Relaxed structures from a DFT study of Ti(OMe)4 adsorbed on bare Co(0001)

They can include metastable forms and reference structures, such as a clean host or a free molecule. Learned potentials proposed many of the starting structures, and made any amorphous part.

A slab (C4Co112H12O4Ti, net moment 199.8 μB), relaxed in r2SCAN+rVV10 with the first 56 atoms held:
133
Lattice="13.0347 0 0 -6.5174 11.2884 0 0 0 30" pbc="T T F"
Co 3.724 0.537 5
Co 10.242 0.537 5
Co -0.466 1.344 5
Co 6.052 1.344 5
Co 1.862 2.15 5
Co 8.38 2.15 5
Co 4.19 2.957 5
Co 10.707 2.957 5
Co 0 3.763 5
Co 6.517 3.763 5
Co 2.328 4.569 5
Co 8.845 4.569 5
Co -1.862 5.375 5
Co 4.655 5.375 5
Co 0.466 6.182 5
Co 6.983 6.182 5
Co -3.724 6.988 5
Co 2.793 6.988 5
Co -1.397 7.794 5
Co 5.121 7.794 5
Co 0.931 8.601 5
Co 7.448 8.601 5
Co -3.259 9.407 5
Co 3.259 9.407 5
Co -0.931 10.213 5
Co 5.586 10.213 5
Co -5.121 11.02 5
Co 1.397 11.02 5
Co 5.121 0.269 7.001
Co 11.638 0.269 7.001
Co 0.931 1.075 7.001
Co 7.448 1.075 7.001
Co 3.259 1.881 7.001
Co 9.776 1.881 7.001
Co -0.931 2.688 7.001
Co 5.586 2.688 7.001
Co 1.397 3.494 7.001
Co 7.914 3.494 7.001
Co 3.724 4.3 7.001
Co 10.242 4.3 7.001
Co -0.466 5.107 7.001
Co 6.052 5.107 7.001
Co 1.862 5.913 7.001
Co 8.38 5.913 7.001
Co -2.328 6.719 7.001
Co 4.19 6.719 7.001
Co 0 7.526 7.001
Co 6.517 7.526 7.001
Co -4.19 8.332 7.001
Co 2.328 8.332 7.001
Co -1.862 9.138 7.001
Co 4.655 9.138 7.001
Co 0.466 9.945 7.001
Co 6.983 9.945 7.001
Co -3.724 10.751 7.001
Co 2.793 10.751 7.001
Co -0.458 1.347 9.047
Co 8.422 2.111 8.998
Co 0.007 3.772 9.049
Co 2.333 4.58 9.047
Co 3.732 0.544 9.059
Co 10.256 0.549 9.091
Co 6.063 1.371 9.073
Co 1.873 2.158 9.055
Co 4.207 2.957 9.09
Co 10.695 2.961 9.12
Co 6.484 3.779 9.052
Co 8.873 4.628 9.058
Co -1.849 5.373 9.063
Co 4.666 5.394 9.066
Co 0.472 6.194 9.061
Co 7.002 6.172 9.101
Co -3.731 6.993 9.088
Co 2.796 6.999 9.059
Co -1.39 7.804 9.052
Co 5.129 7.806 9.058
Co 0.936 8.609 9.069
Co 7.457 8.609 9.056
Co -3.246 9.415 9.059
Co 3.268 9.415 9.059
Co -0.922 10.226 9.061
Co 5.596 10.221 9.066
Co -5.11 11.025 9.062
Co 1.4 11.01 9.058
Co 7.933 3.438 10.789
Co 5.137 0.288 10.985
Co 11.643 0.27 10.995
Co 0.946 1.067 10.978
Co 7.451 1.067 10.972
Co 3.267 1.878 10.987
Co -0.866 2.669 10.961
Co 1.407 3.493 10.979
Co 3.684 4.315 10.952
Co -0.451 5.114 10.979
Co 1.866 5.929 10.986
Co -2.306 6.72 10.965
Co 4.193 6.741 10.976
Co 0.002 7.531 10.991
Co 6.515 7.531 10.975
Co -4.186 8.349 10.98
Co 2.328 8.342 10.989
Co -1.855 9.143 10.985
Co 4.655 9.156 10.992
Co 6.996 9.948 10.989
Co 0.466 9.954 10.994
Co -3.709 10.755 10.988
Co 2.808 10.762 10.989
Co 10.261 4.292 11.079
Co 6.016 5.108 11.072
Co 9.757 1.895 11.178
Co 5.582 2.703 11.166
Co 8.384 5.926 11.153
O 9.963 3.219 12.793
O 5.985 3.985 12.8
Ti 7.991 3.776 13.055
O 8.362 5.607 13.234
H -1.203 2.661 13.508
H 4.056 4.201 13.535
C 10.89 3.084 13.877
C 5.089 4.208 13.897
H -3.033 6.662 13.913
H 8.432 7.479 14.076
C 8.942 6.515 14.152
H 8.52 0.708 14.289
H -1.944 4.066 14.313
H 5.302 5.181 14.348
H 6.759 0.876 14.38
O 7.82 2.646 14.459
H 10.465 2.421 14.632
H 5.226 3.415 14.635
C 7.707 1.276 14.757
H 8.846 6.13 15.171
H 7.749 1.133 15.841

A slab (C4Co112H12O4Ti, net moment 199.9 μB), relaxed in r2SCAN+rVV10 with the first 56 atoms held:
133
Lattice="13.0347 0 0 -6.5174 11.2884 0 0 0 30" pbc="T T F"
Co 3.724 0.537 5
Co 10.242 0.537 5
Co -0.466 1.344 5
Co 6.052 1.344 5
Co 1.862 2.15 5
Co 8.38 2.15 5
Co 4.19 2.957 5
Co 10.707 2.957 5
Co 0 3.763 5
Co 6.517 3.763 5
Co 2.328 4.569 5
Co 8.845 4.569 5
Co -1.862 5.375 5
Co 4.655 5.375 5
Co 0.466 6.182 5
Co 6.983 6.182 5
Co -3.724 6.988 5
Co 2.793 6.988 5
Co -1.397 7.794 5
Co 5.121 7.794 5
Co 0.931 8.601 5
Co 7.448 8.601 5
Co -3.259 9.407 5
Co 3.259 9.407 5
Co -0.931 10.213 5
Co 5.586 10.213 5
Co -5.121 11.02 5
Co 1.397 11.02 5
Co 5.121 0.269 7.001
Co 11.638 0.269 7.001
Co 0.931 1.075 7.001
Co 7.448 1.075 7.001
Co 3.259 1.881 7.001
Co 9.776 1.881 7.001
Co -0.931 2.688 7.001
Co 5.586 2.688 7.001
Co 1.397 3.494 7.001
Co 7.914 3.494 7.001
Co 3.724 4.3 7.001
Co 10.242 4.3 7.001
Co -0.466 5.107 7.001
Co 6.052 5.107 7.001
Co 1.862 5.913 7.001
Co 8.38 5.913 7.001
Co -2.328 6.719 7.001
Co 4.19 6.719 7.001
Co 0 7.526 7.001
Co 6.517 7.526 7.001
Co -4.19 8.332 7.001
Co 2.328 8.332 7.001
Co -1.862 9.138 7.001
Co 4.655 9.138 7.001
Co 0.466 9.945 7.001
Co 6.983 9.945 7.001
Co -3.724 10.751 7.001
Co 2.793 10.751 7.001
Co 1.868 2.157 9.05
Co 8.387 2.159 9.046
Co 10.746 2.932 9.036
Co 8.812 4.602 9.032
Co -3.252 9.416 9.047
Co 3.732 0.547 9.06
Co 10.243 0.528 9.053
Co -0.464 1.367 9.096
Co 6.058 1.353 9.062
Co 4.195 2.965 9.064
Co -0.023 3.772 9.119
Co 6.51 3.765 9.057
Co 2.332 4.576 9.054
Co -1.829 5.4 9.069
Co 4.665 5.386 9.057
Co 0.472 6.177 9.076
Co 7.001 6.192 9.09
Co -3.72 6.978 9.123
Co 2.807 7 9.059
Co -1.403 7.802 9.062
Co 5.133 7.801 9.063
Co 0.939 8.608 9.052
Co 7.453 8.607 9.05
Co 3.267 9.412 9.064
Co -0.923 10.225 9.059
Co 5.594 10.221 9.051
Co -5.117 11.029 9.055
Co 1.4 11.026 9.062
Co 10.208 4.248 10.842
Co 11.632 0.25 10.972
Co 5.123 0.284 10.99
Co 0.944 1.08 10.978
Co 7.446 1.077 10.982
Co 3.267 1.889 10.985
Co 9.751 1.876 10.965
Co 5.59 2.697 10.992
Co 1.41 3.495 10.97
Co 7.912 3.495 10.971
Co 3.739 4.309 10.981
Co 6.07 5.119 10.989
Co 1.898 5.925 10.969
Co 4.215 6.724 10.992
Co 6.529 7.522 10.995
Co 0.001 7.56 10.961
Co 2.336 8.338 10.988
Co -4.214 8.394 10.965
Co 4.656 9.138 10.987
Co -1.861 9.157 10.974
Co 0.466 9.953 10.986
Co 6.977 9.959 10.98
Co -3.719 10.769 10.98
Co 2.791 10.753 10.988
Co -0.432 5.159 11.107
Co -2.339 6.726 11.072
Co -0.932 2.663 11.202
Co 8.42 5.885 11.195
O -3.29 6.225 12.786
Ti -2.256 4.398 13.105
O -1.23 2.755 13.171
O -0.628 5.399 13.159
H -4.066 8.009 13.523
H 11.158 0.835 13.613
H 1.26 5.939 13.772
H 0.896 4.196 13.889
C -3.481 7.148 13.865
C 11.78 1.634 14.039
C 0.486 5.205 14.017
H -0.239 1.253 14.171
H 7.696 4.566 14.196
H -2.508 7.498 14.22
O 9.669 4.01 14.479
H 7.965 2.861 14.596
H 9.019 6.648 14.676
C 8.306 3.881 14.797
H 11.36 1.933 15.003
H 0.179 5.344 15.058
H 8.154 4.103 15.858

A slab (C4Co112H12O4Ti, net moment 199.9 μB), relaxed in r2SCAN+rVV10 with the first 56 atoms held:
133
Lattice="13.0347 0 0 -6.5174 11.2884 0 0 0 30" pbc="T T F"
Co 3.724 0.537 5
Co 10.242 0.537 5
Co -0.466 1.344 5
Co 6.052 1.344 5
Co 1.862 2.15 5
Co 8.38 2.15 5
Co 4.19 2.957 5
Co 10.707 2.957 5
Co 0 3.763 5
Co 6.517 3.763 5
Co 2.328 4.569 5
Co 8.845 4.569 5
Co -1.862 5.375 5
Co 4.655 5.375 5
Co 0.466 6.182 5
Co 6.983 6.182 5
Co -3.724 6.988 5
Co 2.793 6.988 5
Co -1.397 7.794 5
Co 5.121 7.794 5
Co 0.931 8.601 5
Co 7.448 8.601 5
Co -3.259 9.407 5
Co 3.259 9.407 5
Co -0.931 10.213 5
Co 5.586 10.213 5
Co -5.121 11.02 5
Co 1.397 11.02 5
Co 5.121 0.269 7.001
Co 11.638 0.269 7.001
Co 0.931 1.075 7.001
Co 7.448 1.075 7.001
Co 3.259 1.881 7.001
Co 9.776 1.881 7.001
Co -0.931 2.688 7.001
Co 5.586 2.688 7.001
Co 1.397 3.494 7.001
Co 7.914 3.494 7.001
Co 3.724 4.3 7.001
Co 10.242 4.3 7.001
Co -0.466 5.107 7.001
Co 6.052 5.107 7.001
Co 1.862 5.913 7.001
Co 8.38 5.913 7.001
Co -2.328 6.719 7.001
Co 4.19 6.719 7.001
Co 0 7.526 7.001
Co 6.517 7.526 7.001
Co -4.19 8.332 7.001
Co 2.328 8.332 7.001
Co -1.862 9.138 7.001
Co 4.655 9.138 7.001
Co 0.466 9.945 7.001
Co 6.983 9.945 7.001
Co -3.724 10.751 7.001
Co 2.793 10.751 7.001
Co 10.245 0.553 9.045
Co -0.452 1.353 9.05
Co 4.201 2.959 9.05
Co 6.523 3.772 9.049
Co 2.329 4.569 9.045
Co 8.851 4.57 9.049
Co 0.468 6.193 9.05
Co -3.708 6.994 9.045
Co 0.941 8.608 9.049
Co -3.249 9.419 9.049
Co -5.114 11.024 9.049
Co 1.399 11.026 9.049
Co 3.733 0.544 9.062
Co 6.058 1.35 9.062
Co 1.871 2.154 9.061
Co 8.383 2.157 9.061
Co 10.715 2.965 9.059
Co 0.006 3.771 9.059
Co -1.854 5.382 9.059
Co 4.655 5.402 9.082
Co 6.983 6.209 9.081
Co 2.821 6.991 9.081
Co -1.387 7.805 9.061
Co 7.443 8.591 9.08
Co 3.287 9.411 9.082
Co -0.924 10.222 9.062
Co 5.58 10.205 9.08
Co 5.128 7.802 9.196
Co 11.646 0.317 10.949
Co 3.715 4.262 10.949
Co 1.827 5.898 10.949
Co 8.42 5.893 10.949
Co -4.141 8.346 10.949
Co 2.768 10.788 10.95
Co 5.126 0.273 10.992
Co 0.939 1.081 10.987
Co 7.443 1.087 10.988
Co 3.261 1.872 10.988
Co 9.775 1.897 10.98
Co -0.926 2.702 10.987
Co 5.59 2.687 10.985
Co 1.393 3.488 10.979
Co 7.918 3.495 10.987
Co 10.254 4.299 10.987
Co -0.47 5.107 10.987
Co 6.064 5.089 10.958
Co -2.311 6.722 10.98
Co 0.002 7.531 10.987
Co 2.31 8.341 10.959
Co -1.845 9.147 10.988
Co 0.466 9.951 10.986
Co 7.004 9.966 10.957
Co -3.715 10.757 10.986
Co 4.147 6.668 11.153
Co 6.595 7.516 11.154
Co 4.636 9.212 11.153
O 3.942 6.437 13.207
O 6.899 7.459 13.208
O 4.533 9.502 13.208
Ti 5.127 7.798 13.615
H 11.356 0.197 13.684
H 3.482 4.483 13.682
H 2.113 5.622 13.696
H 8.511 6.27 13.699
H -4.21 8.024 13.685
H 3.143 10.942 13.7
C 3.173 5.501 13.944
C 8.092 7.252 13.946
C 4.171 10.657 13.946
H 3.324 5.669 15.013
H 7.869 7.3 15.015
H 4.25 10.444 15.016
O 5.133 7.796 15.397
C 5.143 7.787 16.795
H 4.537 6.959 17.172
H 6.166 7.67 17.165
H 4.736 8.725 17.181

A slab (C4Co112H12O4Ti, net moment 199.8 μB), relaxed in r2SCAN+rVV10 with the first 56 atoms held:
133
Lattice="13.0347 0 0 -6.5174 11.2884 0 0 0 30" pbc="T T F"
Co 3.724 0.537 5
Co 10.242 0.537 5
Co -0.466 1.344 5
Co 6.052 1.344 5
Co 1.862 2.15 5
Co 8.38 2.15 5
Co 4.19 2.957 5
Co 10.707 2.957 5
Co 0 3.763 5
Co 6.517 3.763 5
Co 2.328 4.569 5
Co 8.845 4.569 5
Co -1.862 5.375 5
Co 4.655 5.375 5
Co 0.466 6.182 5
Co 6.983 6.182 5
Co -3.724 6.988 5
Co 2.793 6.988 5
Co -1.397 7.794 5
Co 5.121 7.794 5
Co 0.931 8.601 5
Co 7.448 8.601 5
Co -3.259 9.407 5
Co 3.259 9.407 5
Co -0.931 10.213 5
Co 5.586 10.213 5
Co -5.121 11.02 5
Co 1.397 11.02 5
Co 5.121 0.269 7.001
Co 11.638 0.269 7.001
Co 0.931 1.075 7.001
Co 7.448 1.075 7.001
Co 3.259 1.881 7.001
Co 9.776 1.881 7.001
Co -0.931 2.688 7.001
Co 5.586 2.688 7.001
Co 1.397 3.494 7.001
Co 7.914 3.494 7.001
Co 3.724 4.3 7.001
Co 10.242 4.3 7.001
Co -0.466 5.107 7.001
Co 6.052 5.107 7.001
Co 1.862 5.913 7.001
Co 8.38 5.913 7.001
Co -2.328 6.719 7.001
Co 4.19 6.719 7.001
Co 0 7.526 7.001
Co 6.517 7.526 7.001
Co -4.19 8.332 7.001
Co 2.328 8.332 7.001
Co -1.862 9.138 7.001
Co 4.655 9.138 7.001
Co 0.466 9.945 7.001
Co 6.983 9.945 7.001
Co -3.724 10.751 7.001
Co 2.793 10.751 7.001
Co 8.862 4.543 8.98
Co 2.798 6.997 9.049
Co 3.736 0.55 9.057
Co 10.247 0.54 9.061
Co -0.456 1.348 9.066
Co 6.061 1.359 9.059
Co 8.385 2.147 9.065
Co 1.872 2.16 9.062
Co 4.198 2.967 9.059
Co 10.725 2.952 9.056
Co 0.006 3.767 9.052
Co 6.527 3.788 9.086
Co 2.338 4.579 9.057
Co -1.868 5.406 9.093
Co 4.679 5.378 9.091
Co 0.473 6.186 9.055
Co 6.967 6.194 9.076
Co -3.69 7.036 9.091
Co -1.391 7.792 9.076
Co 5.135 7.808 9.065
Co 0.934 8.612 9.059
Co 7.465 8.593 9.092
Co -3.265 9.413 9.077
Co 3.258 9.415 9.057
Co -0.927 10.223 9.051
Co 5.591 10.221 9.052
Co -5.115 11.03 9.053
Co 1.399 11.029 9.069
Co 8.434 5.837 10.847
Co 5.128 0.279 10.981
Co 11.638 0.281 10.988
Co 0.94 1.09 10.987
Co 7.444 1.088 10.997
Co 3.273 1.896 10.987
Co 9.783 1.871 10.989
Co -0.922 2.689 10.99
Co 5.603 2.71 10.99
Co 1.409 3.496 10.982
Co 7.919 3.494 10.991
Co 3.734 4.304 10.988
Co 10.234 4.269 10.959
Co -0.439 5.091 10.968
Co 1.865 5.912 10.984
Co 4.147 6.734 10.955
Co 0.013 7.532 10.976
Co 2.327 8.348 10.985
Co -1.849 9.142 10.961
Co 4.652 9.156 10.971
Co 0.463 9.949 10.99
Co 6.969 9.965 10.967
Co -3.72 10.783 10.97
Co 2.788 10.758 10.991
Co 6.485 7.518 11.065
Co -4.214 8.382 11.116
Co 6.047 5.129 11.185
Co -2.305 6.695 11.176
O 6.503 6.427 12.785
O -2.524 6.414 13.146
Ti 8.574 6.403 13.123
O -4.47 8.311 13.171
H 4.568 6.665 13.51
H -1.185 4.897 13.595
H -3.954 10.199 13.805
C 5.603 6.712 13.864
H -2.637 8.997 13.862
C -1.559 5.842 14.011
C -3.71 9.155 14.023
H -0.717 6.53 14.126
H 6.975 3.771 14.234
H 5.803 7.716 14.248
O 8.358 5.283 14.525
H 8.611 3.243 14.666
H 5.748 5.975 14.658
C 7.852 4.011 14.848
H -2.018 5.643 14.983
H -3.956 8.941 15.068
H 7.568 3.986 15.904

A slab (C4Co112H12O4Ti, net moment 185.9 μB), relaxed in rev-vdW-DF2 with the first 56 atoms held:
133
Lattice="13.0856 0 0 -6.5428 11.3324 0 0 0 30.117" pbc="T T F"
Co 3.738 0.539 5.019
Co 10.282 0.539 5.019
Co -0.468 1.349 5.019
Co 6.076 1.349 5.019
Co 1.869 2.158 5.019
Co 8.413 2.158 5.019
Co 4.206 2.969 5.019
Co 10.749 2.969 5.019
Co 0 3.778 5.019
Co 6.542 3.778 5.019
Co 2.337 4.587 5.019
Co 8.879 4.587 5.019
Co -1.869 5.396 5.019
Co 4.673 5.396 5.019
Co 0.468 6.206 5.019
Co 7.01 6.206 5.019
Co -3.739 7.015 5.019
Co 2.804 7.015 5.019
Co -1.402 7.824 5.019
Co 5.141 7.824 5.019
Co 0.935 8.634 5.019
Co 7.477 8.634 5.019
Co -3.272 9.444 5.019
Co 3.272 9.444 5.019
Co -0.935 10.253 5.019
Co 5.608 10.253 5.019
Co -5.141 11.063 5.019
Co 1.402 11.063 5.019
Co 5.141 0.27 7.028
Co 11.683 0.27 7.028
Co 0.935 1.079 7.028
Co 7.477 1.079 7.028
Co 3.272 1.888 7.028
Co 9.814 1.888 7.028
Co -0.935 2.698 7.028
Co 5.608 2.698 7.028
Co 1.402 3.508 7.028
Co 7.945 3.508 7.028
Co 3.738 4.317 7.028
Co 10.282 4.317 7.028
Co -0.468 5.127 7.028
Co 6.076 5.127 7.028
Co 1.869 5.936 7.028
Co 8.413 5.936 7.028
Co -2.337 6.745 7.028
Co 4.206 6.745 7.028
Co 0 7.555 7.028
Co 6.542 7.555 7.028
Co -4.206 8.364 7.028
Co 2.337 8.364 7.028
Co -1.869 9.174 7.028
Co 4.673 9.174 7.028
Co 0.468 9.984 7.028
Co 7.01 9.984 7.028
Co -3.739 10.793 7.028
Co 2.804 10.793 7.028
Co 8.443 2.115 9.014
Co 6.513 3.788 9.044
Co 3.746 0.538 9.076
Co 10.292 0.545 9.096
Co -0.459 1.342 9.064
Co 6.08 1.365 9.087
Co 1.876 2.159 9.07
Co 4.218 2.962 9.091
Co 10.739 2.966 9.1
Co 0.005 3.783 9.062
Co 2.336 4.593 9.06
Co 8.902 4.628 9.069
Co -1.866 5.39 9.078
Co 4.683 5.409 9.074
Co 0.468 6.212 9.072
Co 7.025 6.193 9.111
Co -3.747 7.011 9.096
Co 2.805 7.021 9.072
Co -1.399 7.828 9.069
Co 5.148 7.826 9.072
Co 0.938 8.634 9.078
Co 7.484 8.633 9.071
Co -3.263 9.444 9.073
Co 3.279 9.445 9.073
Co -0.928 10.257 9.075
Co 5.615 10.252 9.075
Co 1.405 11.048 9.073
Co -5.131 11.06 9.074
Co 7.952 3.448 10.826
Co 5.15 0.283 11.022
Co 11.7 0.268 11.021
Co 0.953 1.071 11.016
Co 7.488 1.067 11.006
Co 3.273 1.885 11.018
Co -0.878 2.682 10.979
Co 1.409 3.507 11.012
Co 3.69 4.33 10.977
Co -0.447 5.13 11.008
Co 1.865 5.952 11.017
Co -2.317 6.749 11
Co 4.199 6.765 11.008
Co 0.001 7.561 11.022
Co 6.533 7.568 11.009
Co -4.203 8.382 11.011
Co 2.336 8.376 11.021
Co -1.865 9.179 11.02
Co 4.673 9.184 11.021
Co 0.467 9.988 11.024
Co 7.018 9.985 11.02
Co -3.727 10.796 11.022
Co 2.811 10.801 11.02
Co 9.817 1.901 11.143
Co 5.617 2.712 11.134
Co 10.313 4.297 11.084
Co 6.042 5.121 11.072
Co 8.419 5.951 11.155
O 9.967 3.239 12.818
O 5.975 4.016 12.81
Ti 7.998 3.803 13.069
O 8.367 5.645 13.233
H -1.237 2.689 13.54
H 4.027 4.215 13.536
C 10.893 3.101 13.91
C 5.068 4.247 13.903
H -3.215 6.836 14.028
H 8.216 7.515 14.105
C 8.808 6.591 14.2
H 5.264 5.238 14.341
H 8.381 0.687 14.432
H 6.618 0.968 14.442
H -2.003 4.087 14.364
O 7.793 2.679 14.484
H 10.466 2.419 14.661
H 5.216 3.464 14.662
C 7.582 1.33 14.842
H 8.684 6.177 15.213
H 7.573 1.237 15.94

A slab (C4Co112H12O4Ti, net moment 188.1 μB), relaxed in vdW-DF2 with the first 56 atoms held:
133
Lattice="13.4975 0 0 -6.7487 11.6892 0 0 0 31.065" pbc="T T F"
Co 3.856 0.556 5.177
Co 10.606 0.556 5.177
Co -0.483 1.392 5.177
Co 6.267 1.392 5.177
Co 1.928 2.226 5.177
Co 8.678 2.226 5.177
Co 4.339 3.062 5.177
Co 11.087 3.062 5.177
Co 0 3.897 5.177
Co 6.748 3.897 5.177
Co 2.411 4.731 5.177
Co 9.159 4.731 5.177
Co -1.928 5.566 5.177
Co 4.82 5.566 5.177
Co 0.482 6.402 5.177
Co 7.231 6.402 5.177
Co -3.856 7.236 5.177
Co 2.892 7.236 5.177
Co -1.447 8.071 5.177
Co 5.303 8.071 5.177
Co 0.964 8.906 5.177
Co 7.712 8.906 5.177
Co -3.375 9.741 5.177
Co 3.375 9.741 5.177
Co -0.964 10.576 5.177
Co 5.784 10.576 5.177
Co -5.303 11.411 5.177
Co 1.447 11.411 5.177
Co 5.303 0.279 7.249
Co 12.051 0.279 7.249
Co 0.964 1.113 7.249
Co 7.712 1.113 7.249
Co 3.375 1.948 7.249
Co 10.123 1.948 7.249
Co -0.964 2.783 7.249
Co 5.784 2.783 7.249
Co 1.447 3.618 7.249
Co 8.195 3.618 7.249
Co 3.856 4.453 7.249
Co 10.606 4.453 7.249
Co -0.483 5.288 7.249
Co 6.267 5.288 7.249
Co 1.928 6.123 7.249
Co 8.677 6.123 7.249
Co -2.411 6.957 7.249
Co 4.339 6.957 7.249
Co 0 7.793 7.249
Co 6.748 7.793 7.249
Co -4.339 8.628 7.249
Co 2.411 8.628 7.249
Co -1.928 9.462 7.249
Co 4.82 9.462 7.249
Co 0.483 10.298 7.249
Co 7.231 10.298 7.249
Co -3.856 11.133 7.249
Co 2.892 11.133 7.249
Co 8.691 2.198 9.286
Co 2.41 4.736 9.345
Co 10.625 0.543 9.352
Co 3.868 0.559 9.363
Co -0.473 1.388 9.352
Co 6.274 1.409 9.382
Co 1.94 2.228 9.357
Co 4.365 3.057 9.386
Co 11.082 3.086 9.382
Co 0.005 3.899 9.354
Co 6.745 3.904 9.374
Co 9.189 4.77 9.407
Co -1.93 5.554 9.383
Co 4.838 5.572 9.362
Co 0.482 6.408 9.357
Co 7.245 6.386 9.397
Co -3.863 7.232 9.377
Co 2.894 7.237 9.356
Co -1.442 8.075 9.353
Co 5.308 8.072 9.353
Co 0.968 8.907 9.367
Co 7.721 8.906 9.352
Co -3.361 9.748 9.355
Co 3.38 9.737 9.361
Co -0.953 10.582 9.361
Co 5.796 10.572 9.363
Co -5.292 11.412 9.362
Co 1.453 11.4 9.36
Co 10.13 1.902 11.322
Co -0.932 2.759 11.334
Co 8.26 3.532 11.251
Co 3.796 4.465 11.316
Co -0.456 5.293 11.349
Co -2.39 6.975 11.336
Co 4.329 6.976 11.344
Co 6.725 7.826 11.34
Co -4.33 8.673 11.338
Co 5.32 0.297 11.366
Co 12.068 0.274 11.363
Co 0.981 1.111 11.362
Co 7.734 1.104 11.351
Co 3.381 1.95 11.362
Co 1.444 3.613 11.357
Co 6.228 5.283 11.422
Co 1.923 6.139 11.359
Co 0 7.799 11.363
Co 2.407 8.632 11.364
Co -1.92 9.476 11.36
Co 4.817 9.473 11.362
Co 0.483 10.304 11.369
Co 7.241 10.309 11.362
Co -3.84 11.149 11.364
Co 2.899 11.12 11.361
Co 5.798 2.793 11.508
Co 10.652 4.428 11.537
Co 8.659 6.197 11.484
O 6.284 4.178 13.231
Ti 8.386 4.175 13.588
O 10.367 4.168 13.574
O 8.361 6.11 13.652
H 4.341 4.409 13.998
H 11.768 2.74 14.19
C 5.377 4.46 14.343
H 8.815 8.007 14.364
C 11.339 3.688 14.531
H -3.34 6.834 14.457
H -1.357 4.425 14.632
C 9.078 6.967 14.574
H 5.579 5.462 14.731
H 6.9 1.438 14.946
O 8.199 3.069 15.05
H 5.537 3.72 15.13
H 8.602 1.04 15.271
C 7.803 1.759 15.477
H 10.846 3.536 15.494
H 8.785 6.72 15.598
H 7.603 1.777 16.552
